Relaxed structures: Pnma LaScO3(100) on Fd-3m Si(110)

1 cell of LaScO3(100) on 2 of Si(110), with [001] along [001]; the film is strained by −4.3% and −5.0% in the plane and +4.2% along its normal. The learned potential PET-MAD placed the film on the substrate, for up to three pairs of terminations. DFT then relaxed up to 6 Å on each side of the interface, with the rest of the substrate held and the rest of the film rigid, and the same atoms of each slab alone.

The strained slab of Pnma LaScO3(100) alone (14 La, 42 O and 14 Sc atoms), relaxed in r2SCAN+rVV10:
70
Lattice="0 5.431 0 -7.6806 0 0 0 0 33.6" pbc="T T F"
O -5.662 5.153 6.875
O -2.033 5.153 6.875
La -0.007 0.649 7.351
O -3.847 2.728 7.368
O -0.007 3.186 7.357
Sc -5.703 3.364 7.76
Sc -1.991 3.365 7.76
La -3.847 0.529 8.075
O -6.138 1.635 9.017
O -1.556 1.635 9.017
O -5.458 4.259 9.566
O -2.237 4.259 9.566
La -0.007 3.089 10.392
O -3.847 1.021 10.564
Sc -5.774 0.506 10.755
Sc -1.92 0.506 10.754
O -0.007 5.372 10.977
La -3.847 3.292 11.149
O -6.159 2.146 11.987
O -1.536 2.146 11.987
O -5.379 4.855 12.567
O -2.312 4.856 12.567
La -0.007 0.565 13.419
O -3.849 2.654 13.561
Sc -5.767 3.203 13.782
Sc -1.927 3.203 13.781
O -0.006 3.747 14.004
La -3.845 0.407 14.141
O -6.149 1.546 14.989
O -1.537 1.546 14.988
O -5.381 4.262 15.587
O -2.314 4.263 15.585
La -0.004 3.121 16.437
O -3.845 1.031 16.572
Sc -5.767 0.486 16.794
Sc -1.925 0.486 16.792
O -0.008 5.368 17.015
La -3.848 3.282 17.155
O -6.156 2.14 18.009
O -1.539 2.14 18.009
O -5.379 4.855 18.594
O -2.312 4.856 18.594
La -0.007 0.565 19.446
O -3.849 2.654 19.588
Sc -5.767 3.203 19.809
Sc -1.927 3.203 19.808
O -0.006 3.747 20.031
La -3.845 0.407 20.168
O -6.149 1.546 21.016
O -1.537 1.546 21.015
O -5.381 4.262 21.614
O -2.314 4.263 21.612
La -0.005 3.123 22.446
O -3.846 1.043 22.582
Sc -5.762 0.474 22.832
Sc -1.932 0.474 22.832
O -0.007 5.377 23.042
La -3.847 3.318 23.169
O -6.082 2.158 24.017
O -1.609 2.159 24.014
O -5.374 4.777 24.561
O -2.317 4.777 24.56
La -0.007 0.454 25.519
Sc -5.82 3.045 25.82
Sc -1.874 3.044 25.817
La -3.848 0.311 26.246
O -0.007 3.681 26.203
O -3.847 3.276 26.318
O -5.875 1.255 26.708
O -1.823 1.254 26.704
